Relaxed structures from a DFT study of these cases:
- iodoethane adsorbed on amorphous HfO2 with 6.7 OH per nm²
- the reaction O-H* + EtI → O-C2H5* + HI (EtI = iodoethane) on amorphous HfO2 with 6.7 OH per nm²
- the reaction EtI → I* + C2H5* (EtI = iodoethane) on amorphous HfO2 with 6.7 OH per nm²

They can include metastable forms and reference structures, such as a clean host or a free molecule. Learned potentials proposed many of the starting structures, and made any amorphous part.

A slab (C2H19Hf28IO63), relaxed in r2SCAN+rVV10 with the first 49 atoms held:
113
Lattice="11.0452 0 0 -0.3012 10.8186 0 0 0 32.5" pbc="T T F"
H 3.936 6.808 6
O 4.146 7.474 6.655
H 0.503 1.544 7.021
H 2.618 3.776 7.006
O 1.034 0.885 7.479
O 1.971 3.436 7.627
H 6.892 8.544 7.691
O 1.544 9.102 7.87
O 9.528 8.735 8.066
Hf 3.057 7.979 8.209
H 4.377 10.627 8.22
O 2.018 6.307 8.3
O 4.565 9.685 8.312
O 6.901 8.256 8.61
Hf -0.088 9.996 8.558
O 10.165 4.413 8.75
Hf 2.333 1.742 8.914
O 4.261 1.958 8.916
Hf 1.026 4.792 8.981
H 6.879 6.044 8.958
O 9.872 0.572 9.287
O 6.962 5.309 9.578
O 7.57 2.533 9.751
Hf 8.725 8.243 9.782
O 1.72 0.124 9.932
Hf 5.617 9.168 10.042
O 1.548 3.061 10.13
Hf 8.717 4.309 10.109
O 3.958 7.954 10.117
Hf 5.618 2.347 10.356
O 9.403 6.454 10.39
O 10.53 9.066 10.431
O 5.564 0.263 10.567
Hf 8.797 1.012 10.78
O 7.66 9.826 10.836
O 0.983 5.385 10.872
O 5.046 4.194 10.951
O 6.887 7.56 10.973
O 9.74 2.813 11.216
Hf 6.206 5.764 11.69
O 1.466 8.172 11.661
Hf 0.732 10.249 11.7
Hf -0.152 6.857 11.828
Hf 0.517 3.438 11.92
O 7.726 4.499 11.956
O 4.279 2.08 12.061
O 6.846 1.814 12.203
Hf 3.387 7.977 12.179
O 5.192 9.052 12.168
O 9.982 0.154 12.238
O 0.994 1.48 12.342
O 4.173 6.113 12.328
Hf 5.162 0.302 12.636
O 10.297 5.04 12.597
O 2.802 10.171 12.55
Hf 4.023 4.006 12.76
O 9.403 8.09 12.789
Hf 7.377 8.702 12.754
O 2.089 3.868 13.167
O 6.733 6.885 13.471
O 6.682 10.458 13.517
Hf 7.48 3.127 13.607
O 5.765 4.238 13.611
O 0.458 9.9 13.727
O 0.39 6.871 13.92
Hf 10.79 1.063 13.973
O 8.853 1.705 14.183
O -0.073 3.152 14.218
O 3.018 8.109 14.245
O 4.412 0.19 14.523
Hf 10.224 5.143 14.584
Hf 10.157 8.583 14.741
O 8.278 4.691 14.81
O 7.947 8.76 14.844
Hf 2.252 10.081 14.752
H 5.792 4.865 14.932
O 3.202 5.196 15.023
O 1.555 1.22 15.093
O 6.578 1.878 15.116
Hf 7.929 0.153 15.166
Hf 1.857 3.324 15.172
O 3.892 2.856 15.339
Hf 7.419 6.692 15.381
Hf 1.93 6.798 15.38
O 9.642 10.511 15.369
O 9.46 6.831 15.622
O 0.75 5.05 15.817
O 5.877 5.307 15.85
O 0.99 8.621 15.869
Hf 4.941 1.318 16.097
O 3.129 10.654 16.706
O 6.207 10.657 16.682
Hf 4.184 4.662 16.809
H 6.11 9.721 16.943
O 6.645 7.64 16.967
H 0.359 0.565 17.218
O 2.959 6.454 17.174
O 2.336 3.587 17.263
H 6.06 7.13 17.548
H 2.565 10.648 17.482
O 5.059 2.798 17.625
H 1.659 4.161 17.64
I 9.369 2.186 17.66
H 3.178 6.911 17.989
H 9.292 9.811 18.009
C 10.894 0.709 18.169
H 5.593 2.82 18.421
O 4.91 5.532 18.493
C 9.986 10.264 18.717
H 0.489 1.235 18.874
H -0.256 9.541 18.892
H 5.623 5.184 19.029
H 9.461 10.434 19.658

A slab (C2H19Hf28IO63), relaxed in r2SCAN+rVV10 with the first 49 atoms held:
113
Lattice="11.0452 0 0 -0.3012 10.8186 0 0 0 32.5" pbc="T T F"
H 3.936 6.808 6
O 4.146 7.474 6.655
H 0.503 1.544 7.021
H 2.618 3.776 7.006
O 1.034 0.885 7.479
O 1.971 3.436 7.627
H 6.892 8.544 7.691
O 1.544 9.102 7.87
O 9.528 8.735 8.066
Hf 3.057 7.979 8.209
H 4.377 10.627 8.22
O 2.018 6.307 8.3
O 4.565 9.685 8.312
O 6.901 8.256 8.61
Hf -0.088 9.996 8.558
O 10.165 4.413 8.75
Hf 2.333 1.742 8.914
O 4.261 1.958 8.916
Hf 1.026 4.792 8.981
H 6.879 6.044 8.958
O 9.872 0.572 9.287
O 6.962 5.309 9.578
O 7.57 2.533 9.751
Hf 8.725 8.243 9.782
O 1.72 0.124 9.932
Hf 5.617 9.168 10.042
O 1.548 3.061 10.13
Hf 8.717 4.309 10.109
O 3.958 7.954 10.117
Hf 5.618 2.347 10.356
O 9.403 6.454 10.39
O 10.53 9.066 10.431
O 5.564 0.263 10.567
Hf 8.797 1.012 10.78
O 7.66 9.826 10.836
O 0.983 5.385 10.872
O 5.046 4.194 10.951
O 6.887 7.56 10.973
O 9.74 2.813 11.216
Hf 6.206 5.764 11.69
O 1.466 8.172 11.661
Hf 0.732 10.249 11.7
Hf -0.152 6.857 11.828
Hf 0.517 3.438 11.92
O 7.726 4.499 11.956
O 4.279 2.08 12.061
O 6.846 1.814 12.203
Hf 3.387 7.977 12.179
O 5.192 9.052 12.168
O 9.968 0.161 12.253
O 0.986 1.48 12.339
O 4.173 6.113 12.33
Hf 5.149 0.298 12.635
O 10.297 5.037 12.592
O 2.799 10.179 12.551
Hf 7.381 8.696 12.748
Hf 4.026 4.003 12.769
O 9.405 8.091 12.794
O 2.086 3.878 13.162
O 6.732 6.885 13.469
O 6.687 10.459 13.492
Hf 7.484 3.126 13.602
O 5.776 4.242 13.605
O 0.453 9.905 13.729
O 0.391 6.872 13.918
Hf 10.793 1.061 13.984
O 8.861 1.717 14.235
O -0.074 3.153 14.234
O 3.019 8.113 14.242
O 4.437 0.161 14.534
Hf 10.231 5.157 14.576
O 8.29 4.69 14.81
Hf 10.159 8.596 14.755
O 7.94 8.763 14.839
Hf 2.253 10.09 14.763
H 5.8 4.856 14.926
O 3.203 5.205 15.02
Hf 7.915 0.133 15.142
O 1.571 1.226 15.072
O 6.581 1.881 15.114
Hf 1.866 3.328 15.164
O 3.901 2.857 15.286
Hf 7.421 6.693 15.381
Hf 1.932 6.805 15.377
O 9.629 10.523 15.391
O 9.462 6.836 15.622
O 0.743 5.048 15.825
O 5.889 5.295 15.846
O 0.992 8.625 15.859
Hf 4.932 1.34 16.094
H 9.619 2.604 16.498
O 3.122 10.687 16.709
O 6.252 10.714 16.717
Hf 4.188 4.685 16.815
O 6.663 7.615 16.977
H 6.153 9.794 17.024
O 2.354 3.587 17.246
O 2.947 6.469 17.17
H 7.563 3.779 17.261
H 2.532 10.728 17.467
C 9.324 2.533 17.551
O 5.052 2.823 17.606
H 1.686 4.163 17.635
H 6.086 7.11 17.572
H 8.782 1.594 17.692
C 8.455 3.719 17.879
H 8.992 4.667 17.855
H 3.157 6.923 17.99
H 10.224 2.492 18.164
H 5.522 2.849 18.449
O 4.907 5.562 18.478
H 5.579 5.184 19.055
I 7.695 3.594 19.917

A slab (C2H19Hf28IO63), relaxed in r2SCAN+rVV10 with the first 49 atoms held:
113
Lattice="11.0452 0 0 -0.3012 10.8186 0 0 0 32.5" pbc="T T F"
H 3.936 6.808 6
O 4.146 7.474 6.655
H 0.503 1.544 7.021
H 2.618 3.776 7.006
O 1.034 0.885 7.479
O 1.971 3.436 7.627
H 6.892 8.544 7.691
O 1.544 9.102 7.87
O 9.528 8.735 8.066
Hf 3.057 7.979 8.209
H 4.377 10.627 8.22
O 2.018 6.307 8.3
O 4.565 9.685 8.312
O 6.901 8.256 8.61
Hf -0.088 9.996 8.558
O 10.165 4.413 8.75
Hf 2.333 1.742 8.914
O 4.261 1.958 8.916
Hf 1.026 4.792 8.981
H 6.879 6.044 8.958
O 9.872 0.572 9.287
O 6.962 5.309 9.578
O 7.57 2.533 9.751
Hf 8.725 8.243 9.782
O 1.72 0.124 9.932
Hf 5.617 9.168 10.042
O 1.548 3.061 10.13
Hf 8.717 4.309 10.109
O 3.958 7.954 10.117
Hf 5.618 2.347 10.356
O 9.403 6.454 10.39
O 10.53 9.066 10.431
O 5.564 0.263 10.567
Hf 8.797 1.012 10.78
O 7.66 9.826 10.836
O 0.983 5.385 10.872
O 5.046 4.194 10.951
O 6.887 7.56 10.973
O 9.74 2.813 11.216
Hf 6.206 5.764 11.69
O 1.466 8.172 11.661
Hf 0.732 10.249 11.7
Hf -0.152 6.857 11.828
Hf 0.517 3.438 11.92
O 7.726 4.499 11.956
O 4.279 2.08 12.061
O 6.846 1.814 12.203
Hf 3.387 7.977 12.179
O 5.192 9.052 12.168
O 9.977 0.156 12.244
O 0.988 1.48 12.34
O 4.174 6.113 12.329
O 2.799 10.173 12.549
Hf 5.162 0.302 12.637
O 10.297 5.038 12.598
Hf 4.023 4.006 12.762
O 9.405 8.091 12.79
Hf 7.381 8.701 12.753
O 2.089 3.868 13.167
O 6.738 6.884 13.471
O 6.686 10.457 13.512
Hf 7.481 3.126 13.602
O 5.768 4.24 13.609
O 0.454 9.902 13.728
O 0.392 6.871 13.919
Hf 10.792 1.062 13.979
O 8.855 1.708 14.192
O -0.073 3.152 14.227
O 3.02 8.11 14.243
O 4.418 0.176 14.524
Hf 10.228 5.145 14.586
Hf 10.159 8.587 14.745
O 8.285 4.681 14.822
O 7.949 8.763 14.843
Hf 2.252 10.086 14.753
H 5.798 4.868 14.923
O 3.206 5.196 15.018
O 1.566 1.222 15.077
O 6.568 1.872 15.097
Hf 7.928 0.15 15.163
Hf 1.859 3.324 15.17
O 3.89 2.853 15.331
Hf 7.423 6.695 15.382
Hf 1.934 6.801 15.376
O 9.641 10.517 15.388
O 9.462 6.832 15.62
O 0.753 5.05 15.82
O 5.883 5.31 15.843
O 0.992 8.62 15.864
Hf 4.939 1.319 16.094
O 3.123 10.667 16.707
O 6.213 10.66 16.688
Hf 4.194 4.666 16.803
H 6.111 9.722 16.942
O 6.646 7.641 16.967
O 2.968 6.46 17.165
O 2.352 3.59 17.263
H 0.317 0.169 17.371
H 2.535 10.688 17.466
I 9.048 2.406 17.608
O 5.095 2.812 17.611
H 1.683 4.172 17.642
H 6.069 7.126 17.553
H 3.184 6.918 17.981
H 5.811 2.868 18.249
H 1.029 1.484 18.324
C 0.377 0.61 18.366
O 4.915 5.544 18.486
H 9.369 0.111 18.9
C 10.052 0.957 18.892
H 0.522 10.691 19.043
H 5.574 5.155 19.063
H 10.065 1.434 19.867

A slab (C2H19Hf28IO63), relaxed in r2SCAN+rVV10 with the first 49 atoms held:
113
Lattice="11.0452 0 0 -0.3012 10.8186 0 0 0 32.5" pbc="T T F"
H 3.936 6.808 6
O 4.146 7.474 6.655
H 0.503 1.544 7.021
H 2.618 3.776 7.006
O 1.034 0.885 7.479
O 1.971 3.436 7.627
H 6.892 8.544 7.691
O 1.544 9.102 7.87
O 9.528 8.735 8.066
Hf 3.057 7.979 8.209
H 4.377 10.627 8.22
O 2.018 6.307 8.3
O 4.565 9.685 8.312
O 6.901 8.256 8.61
Hf -0.088 9.996 8.558
O 10.165 4.413 8.75
Hf 2.333 1.742 8.914
O 4.261 1.958 8.916
Hf 1.026 4.792 8.981
H 6.879 6.044 8.958
O 9.872 0.572 9.287
O 6.962 5.309 9.578
O 7.57 2.533 9.751
Hf 8.725 8.243 9.782
O 1.72 0.124 9.932
Hf 5.617 9.168 10.042
O 1.548 3.061 10.13
Hf 8.717 4.309 10.109
O 3.958 7.954 10.117
Hf 5.618 2.347 10.356
O 9.403 6.454 10.39
O 10.53 9.066 10.431
O 5.564 0.263 10.567
Hf 8.797 1.012 10.78
O 7.66 9.826 10.836
O 0.983 5.385 10.872
O 5.046 4.194 10.951
O 6.887 7.56 10.973
O 9.74 2.813 11.216
Hf 6.206 5.764 11.69
O 1.466 8.172 11.661
Hf 0.732 10.249 11.7
Hf -0.152 6.857 11.828
Hf 0.517 3.438 11.92
O 7.726 4.499 11.956
O 4.279 2.08 12.061
O 6.846 1.814 12.203
Hf 3.387 7.977 12.179
O 5.192 9.052 12.168
O 9.979 0.156 12.242
O 0.992 1.48 12.342
O 4.173 6.113 12.327
Hf 5.159 0.301 12.636
O 10.297 5.039 12.599
O 2.803 10.173 12.551
Hf 4.022 4.007 12.757
O 9.404 8.091 12.789
Hf 7.379 8.701 12.753
O 2.091 3.865 13.167
O 6.733 6.884 13.47
O 6.683 10.458 13.514
Hf 7.48 3.126 13.605
O 5.763 4.232 13.612
O 0.458 9.901 13.727
O 0.392 6.871 13.919
Hf 10.791 1.063 13.979
O 8.854 1.707 14.193
O -0.071 3.152 14.218
O 3.023 8.11 14.243
O 4.417 0.189 14.525
Hf 10.224 5.142 14.587
Hf 10.158 8.584 14.743
O 8.277 4.689 14.807
O 7.946 8.759 14.841
Hf 2.253 10.085 14.754
H 5.795 4.86 14.93
O 3.207 5.192 15.02
O 1.561 1.221 15.09
O 6.582 1.877 15.123
Hf 7.929 0.145 15.162
Hf 1.86 3.325 15.171
O 3.889 2.851 15.356
Hf 7.419 6.692 15.381
Hf 1.935 6.801 15.374
O 9.639 10.512 15.372
O 9.459 6.83 15.619
O 0.755 5.054 15.815
O 5.881 5.303 15.848
O 0.995 8.619 15.863
Hf 4.944 1.314 16.105
O 3.127 10.656 16.708
O 6.22 10.661 16.692
Hf 4.19 4.661 16.809
O 6.638 7.64 16.962
H 6.127 9.725 16.958
O 2.961 6.455 17.169
O 2.325 3.61 17.272
H 0.361 0.144 17.385
H 6.057 7.128 17.545
H 2.543 10.662 17.471
I 9.228 2.548 17.565
O 5.066 2.8 17.631
H 1.667 4.236 17.598
H 3.182 6.918 17.98
C 0.01 0.214 18.414
H 5.685 2.841 18.362
O 4.917 5.54 18.487
H 9.873 10.397 18.51
H 0.587 2.292 18.667
C 10.774 1.639 18.813
H 5.622 5.188 19.033
H 0.481 10.633 19.081
H 10.388 1.742 19.823

A slab (C2H19Hf28IO63), relaxed in r2SCAN+rVV10 with the first 49 atoms held:
113
Lattice="11.0452 0 0 -0.3012 10.8186 0 0 0 32.5" pbc="T T F"
H 3.936 6.808 6
O 4.146 7.474 6.655
H 0.503 1.544 7.021
H 2.618 3.776 7.006
O 1.034 0.885 7.479
O 1.971 3.436 7.627
H 6.892 8.544 7.691
O 1.544 9.102 7.87
O 9.528 8.735 8.066
Hf 3.057 7.979 8.209
H 4.377 10.627 8.22
O 2.018 6.307 8.3
O 4.565 9.685 8.312
O 6.901 8.256 8.61
Hf -0.088 9.996 8.558
O 10.165 4.413 8.75
Hf 2.333 1.742 8.914
O 4.261 1.958 8.916
Hf 1.026 4.792 8.981
H 6.879 6.044 8.958
O 9.872 0.572 9.287
O 6.962 5.309 9.578
O 7.57 2.533 9.751
Hf 8.725 8.243 9.782
O 1.72 0.124 9.932
Hf 5.617 9.168 10.042
O 1.548 3.061 10.13
Hf 8.717 4.309 10.109
O 3.958 7.954 10.117
Hf 5.618 2.347 10.356
O 9.403 6.454 10.39
O 10.53 9.066 10.431
O 5.564 0.263 10.567
Hf 8.797 1.012 10.78
O 7.66 9.826 10.836
O 0.983 5.385 10.872
O 5.046 4.194 10.951
O 6.887 7.56 10.973
O 9.74 2.813 11.216
Hf 6.206 5.764 11.69
O 1.466 8.172 11.661
Hf 0.732 10.249 11.7
Hf -0.152 6.857 11.828
Hf 0.517 3.438 11.92
O 7.726 4.499 11.956
O 4.279 2.08 12.061
O 6.846 1.814 12.203
Hf 3.387 7.977 12.179
O 5.192 9.052 12.168
O 9.981 0.156 12.241
O 0.993 1.48 12.343
O 4.173 6.113 12.329
Hf 5.16 0.301 12.636
O 10.296 5.04 12.596
O 2.802 10.172 12.551
Hf 4.023 4.005 12.76
O 9.402 8.09 12.787
Hf 7.376 8.701 12.753
O 2.09 3.869 13.167
O 6.733 6.884 13.47
O 6.682 10.458 13.515
Hf 7.481 3.125 13.607
O 5.765 4.236 13.611
O 0.457 9.901 13.727
O 0.39 6.872 13.919
Hf 10.792 1.064 13.979
O 8.855 1.705 14.192
O -0.073 3.153 14.216
O 3.018 8.112 14.245
O 4.413 0.189 14.524
Hf 10.224 5.144 14.582
Hf 10.155 8.581 14.738
O 8.281 4.687 14.814
O 7.946 8.759 14.84
Hf 2.251 10.086 14.755
H 5.795 4.861 14.928
O 3.201 5.199 15.022
O 1.558 1.222 15.093
O 6.577 1.876 15.114
Hf 7.927 0.149 15.164
Hf 1.856 3.326 15.171
O 3.891 2.857 15.34
Hf 7.418 6.691 15.38
Hf 1.93 6.802 15.378
O 9.639 10.507 15.371
O 9.459 6.831 15.619
O 0.748 5.051 15.817
O 5.88 5.304 15.846
O 0.988 8.622 15.867
Hf 4.94 1.321 16.098
O 3.127 10.662 16.709
O 6.211 10.663 16.687
Hf 4.186 4.668 16.806
H 6.112 9.727 16.949
O 6.637 7.639 16.961
O 2.96 6.461 17.171
O 2.34 3.6 17.262
H 10.932 0.029 17.414
H 6.05 7.13 17.54
H 2.548 10.68 17.474
O 5.057 2.804 17.626
H 1.661 4.176 17.635
I 9.437 2.183 17.672
H 3.178 6.92 17.985
C 10.707 0.541 18.347
H 1.515 1.653 18.447
H 5.626 2.834 18.397
O 4.914 5.544 18.488
H 5.628 5.199 19.025
H 9.74 10.756 18.959
C 0.883 1.028 19.081
H 1.459 0.152 19.402
H 0.628 1.595 19.977

A slab (C2H19Hf28IO63), relaxed in r2SCAN+rVV10 with the first 49 atoms held:
113
Lattice="11.0452 0 0 -0.3012 10.8186 0 0 0 32.5" pbc="T T F"
H 3.936 6.808 6
O 4.146 7.474 6.655
H 0.503 1.544 7.021
H 2.618 3.776 7.006
O 1.034 0.885 7.479
O 1.971 3.436 7.627
H 6.892 8.544 7.691
O 1.544 9.102 7.87
O 9.528 8.735 8.066
Hf 3.057 7.979 8.209
H 4.377 10.627 8.22
O 2.018 6.307 8.3
O 4.565 9.685 8.312
O 6.901 8.256 8.61
Hf -0.088 9.996 8.558
O 10.165 4.413 8.75
Hf 2.333 1.742 8.914
O 4.261 1.958 8.916
Hf 1.026 4.792 8.981
H 6.879 6.044 8.958
O 9.872 0.572 9.287
O 6.962 5.309 9.578
O 7.57 2.533 9.751
Hf 8.725 8.243 9.782
O 1.72 0.124 9.932
Hf 5.617 9.168 10.042
O 1.548 3.061 10.13
Hf 8.717 4.309 10.109
O 3.958 7.954 10.117
Hf 5.618 2.347 10.356
O 9.403 6.454 10.39
O 10.53 9.066 10.431
O 5.564 0.263 10.567
Hf 8.797 1.012 10.78
O 7.66 9.826 10.836
O 0.983 5.385 10.872
O 5.046 4.194 10.951
O 6.887 7.56 10.973
O 9.74 2.813 11.216
Hf 6.206 5.764 11.69
O 1.466 8.172 11.661
Hf 0.732 10.249 11.7
Hf -0.152 6.857 11.828
Hf 0.517 3.438 11.92
O 7.726 4.499 11.956
O 4.279 2.08 12.061
O 6.846 1.814 12.203
Hf 3.387 7.977 12.179
O 5.192 9.052 12.168
O 9.98 0.155 12.24
O 0.992 1.48 12.339
O 4.174 6.114 12.33
O 2.801 10.173 12.549
Hf 5.159 0.299 12.634
O 10.292 5.04 12.591
Hf 4.028 4 12.774
O 9.402 8.092 12.793
Hf 7.377 8.706 12.756
O 2.087 3.882 13.164
O 6.733 6.889 13.472
O 6.681 10.462 13.525
Hf 7.486 3.127 13.6
O 5.78 4.252 13.605
O 0.456 9.901 13.726
O 0.391 6.868 13.917
Hf 10.788 1.061 13.974
O 8.852 1.703 14.188
O -0.075 3.153 14.208
O 3.018 8.113 14.245
O 4.418 0.175 14.524
Hf 10.228 5.144 14.575
Hf 10.156 8.589 14.746
O 8.286 4.689 14.816
Hf 2.248 10.084 14.755
H 5.81 4.85 14.927
O 7.943 8.76 14.85
O 3.204 5.217 15.015
O 1.566 1.226 15.071
O 6.583 1.9 15.13
Hf 7.928 0.156 15.177
Hf 1.854 3.314 15.158
O 3.905 2.873 15.263
Hf 7.423 6.695 15.377
Hf 1.924 6.805 15.374
O 9.641 10.512 15.371
O 9.462 6.831 15.617
O 0.745 5.045 15.819
O 5.894 5.283 15.853
O 0.99 8.619 15.862
Hf 4.926 1.332 16.076
O 3.106 10.686 16.705
O 6.183 10.674 16.675
Hf 4.174 4.677 16.787
O 6.647 7.611 16.977
H 6.079 9.745 16.953
H 7.636 3.827 17.129
O 2.352 3.574 17.24
O 2.955 6.455 17.173
H 2.495 10.741 17.445
H 6.047 7.107 17.547
O 5.001 2.789 17.625
H 1.659 4.124 17.625
I 9.5 2.028 17.667
H 9.674 5.245 17.73
H 3.151 6.911 17.995
C 8.18 3.71 18.064
C 8.946 4.938 18.482
O 4.905 5.511 18.493
H 5.003 2.731 18.582
H 8.245 5.772 18.612
H 7.513 3.333 18.836
H 5.646 5.129 18.966
H 9.472 4.787 19.426

A slab (H14Hf28O63), relaxed in r2SCAN+rVV10 with the first 49 atoms held:
105
Lattice="11.0452 0 0 -0.3012 10.8186 0 0 0 32.5" pbc="T T F"
H 3.936 6.808 6
O 4.146 7.474 6.655
H 0.503 1.544 7.021
H 2.618 3.776 7.006
O 1.034 0.885 7.479
O 1.971 3.436 7.627
H 6.892 8.544 7.691
O 1.544 9.102 7.87
O 9.528 8.735 8.066
Hf 3.057 7.979 8.209
H 4.377 10.627 8.22
O 2.018 6.307 8.3
O 4.565 9.685 8.312
O 6.901 8.256 8.61
Hf -0.088 9.996 8.558
O 10.165 4.413 8.75
Hf 2.333 1.742 8.914
O 4.261 1.958 8.916
Hf 1.026 4.792 8.981
H 6.879 6.044 8.958
O 9.872 0.572 9.287
O 6.962 5.309 9.578
O 7.57 2.533 9.751
Hf 8.725 8.243 9.782
O 1.72 0.124 9.932
Hf 5.617 9.168 10.042
O 1.548 3.061 10.13
Hf 8.717 4.309 10.109
O 3.958 7.954 10.117
Hf 5.618 2.347 10.356
O 9.403 6.454 10.39
O 10.53 9.066 10.431
O 5.564 0.263 10.567
Hf 8.797 1.012 10.78
O 7.66 9.826 10.836
O 0.983 5.385 10.872
O 5.046 4.194 10.951
O 6.887 7.56 10.973
O 9.74 2.813 11.216
Hf 6.206 5.764 11.69
O 1.466 8.172 11.661
Hf 0.732 10.249 11.7
Hf -0.152 6.857 11.828
Hf 0.517 3.438 11.92
O 7.726 4.499 11.956
O 4.279 2.08 12.061
O 6.846 1.814 12.203
Hf 3.387 7.977 12.179
O 5.192 9.052 12.168
O 9.958 0.164 12.262
O 0.98 1.478 12.338
O 4.173 6.113 12.328
Hf 5.154 0.301 12.634
O 10.298 5.038 12.595
O 2.797 10.178 12.55
Hf 7.384 8.697 12.744
Hf 4.027 4.004 12.767
O 9.406 8.091 12.791
O 2.09 3.871 13.159
O 6.734 6.885 13.466
O 6.69 10.46 13.487
Hf 7.483 3.126 13.609
O 5.775 4.245 13.606
O 0.45 9.904 13.728
O 0.39 6.872 13.918
Hf 10.79 1.063 13.99
O -0.07 3.154 14.23
O 3.018 8.109 14.241
O 8.861 1.725 14.259
O 4.432 0.151 14.532
Hf 10.225 5.153 14.581
O 8.282 4.698 14.805
Hf 10.157 8.595 14.752
O 7.942 8.764 14.833
Hf 2.248 10.085 14.759
H 5.799 4.868 14.92
O 3.201 5.2 15.012
Hf 7.913 0.129 15.14
O 1.575 1.225 15.069
O 6.564 1.866 15.092
Hf 1.864 3.329 15.161
O 3.906 2.861 15.295
Hf 7.419 6.696 15.375
Hf 1.929 6.803 15.375
O 9.629 10.52 15.393
O 9.459 6.839 15.619
O 0.747 5.049 15.82
O 5.881 5.31 15.84
O 0.994 8.62 15.86
Hf 4.931 1.326 16.085
O 3.117 10.679 16.709
O 6.246 10.7 16.708
Hf 4.189 4.673 16.798
O 6.633 7.651 16.95
H 6.151 9.771 16.994
O 2.353 3.588 17.246
O 2.96 6.454 17.169
H 6.039 7.15 17.528
H 2.514 10.733 17.456
O 5.043 2.804 17.61
H 1.681 4.163 17.63
H 3.171 6.922 17.981
H 5.364 2.807 18.512
O 4.923 5.531 18.482
H 5.704 5.213 18.939

A slab (H14Hf28O63), relaxed in r2SCAN+rVV10 with the first 49 atoms held:
105
Lattice="11.0452 0 0 -0.3012 10.8186 0 0 0 32.5" pbc="T T F"
H 3.936 6.808 6
O 4.147 7.473 6.655
H 0.503 1.544 7.021
H 2.618 3.776 7.005
O 1.034 0.885 7.479
O 1.971 3.436 7.627
H 6.892 8.544 7.691
O 1.544 9.102 7.869
O 9.528 8.735 8.066
Hf 3.057 7.979 8.209
H 4.377 10.627 8.22
O 2.018 6.307 8.3
O 4.565 9.685 8.312
O 6.901 8.257 8.61
Hf -0.088 9.996 8.559
O 10.165 4.413 8.75
Hf 2.333 1.742 8.914
O 4.261 1.958 8.916
Hf 1.026 4.792 8.981
H 6.879 6.044 8.958
O 9.872 0.572 9.287
O 6.962 5.309 9.578
O 7.571 2.533 9.751
Hf 8.725 8.243 9.782
O 1.72 0.124 9.932
Hf 5.617 9.168 10.042
O 1.548 3.061 10.13
Hf 8.717 4.309 10.109
O 3.958 7.954 10.117
Hf 5.618 2.347 10.356
O 9.403 6.454 10.389
O 10.53 9.066 10.431
O 5.564 0.263 10.567
Hf 8.797 1.012 10.78
O 7.66 9.826 10.836
O 0.983 5.385 10.872
O 5.046 4.194 10.951
O 6.887 7.56 10.973
O 9.74 2.813 11.216
Hf 6.206 5.764 11.69
O 1.466 8.172 11.661
Hf 0.733 10.249 11.7
Hf -0.152 6.857 11.828
Hf 0.517 3.438 11.92
O 7.726 4.499 11.956
O 4.279 2.079 12.061
O 6.846 1.814 12.203
Hf 3.387 7.977 12.179
O 5.192 9.052 12.168
O 9.957 0.164 12.262
O 0.98 1.477 12.338
O 4.172 6.112 12.327
O 2.798 10.177 12.548
Hf 5.151 0.3 12.634
O 10.298 5.037 12.595
Hf 7.382 8.697 12.744
Hf 4.026 4.006 12.765
O 9.406 8.091 12.79
O 2.089 3.868 13.161
O 6.732 6.884 13.467
O 6.689 10.459 13.488
Hf 7.481 3.124 13.611
O 5.772 4.239 13.609
O 0.451 9.903 13.728
O 0.39 6.871 13.918
Hf 10.79 1.063 13.99
O -0.071 3.154 14.231
O 3.018 8.109 14.24
O 8.86 1.724 14.261
O 4.431 0.151 14.532
Hf 10.225 5.152 14.58
O 8.281 4.699 14.801
Hf 10.157 8.593 14.751
O 7.94 8.762 14.834
Hf 2.247 10.083 14.762
H 5.796 4.864 14.926
O 3.202 5.196 15.014
Hf 7.913 0.127 15.14
O 1.574 1.224 15.07
O 6.564 1.863 15.094
Hf 1.863 3.329 15.164
O 3.903 2.857 15.311
Hf 7.418 6.693 15.376
Hf 1.931 6.8 15.374
O 9.629 10.518 15.392
O 9.459 6.838 15.618
O 0.747 5.05 15.82
O 5.879 5.307 15.844
O 0.995 8.619 15.859
Hf 4.932 1.321 16.089
O 3.116 10.674 16.71
O 6.247 10.698 16.712
Hf 4.189 4.668 16.805
O 6.638 7.643 16.955
H 6.154 9.77 17
O 2.349 3.592 17.25
O 2.963 6.457 17.166
H 6.051 7.14 17.539
H 2.513 10.726 17.457
O 5.048 2.799 17.616
H 1.678 4.169 17.633
H 3.165 6.918 17.983
H 5.457 2.801 18.482
O 4.905 5.527 18.494
H 5.632 5.191 19.019
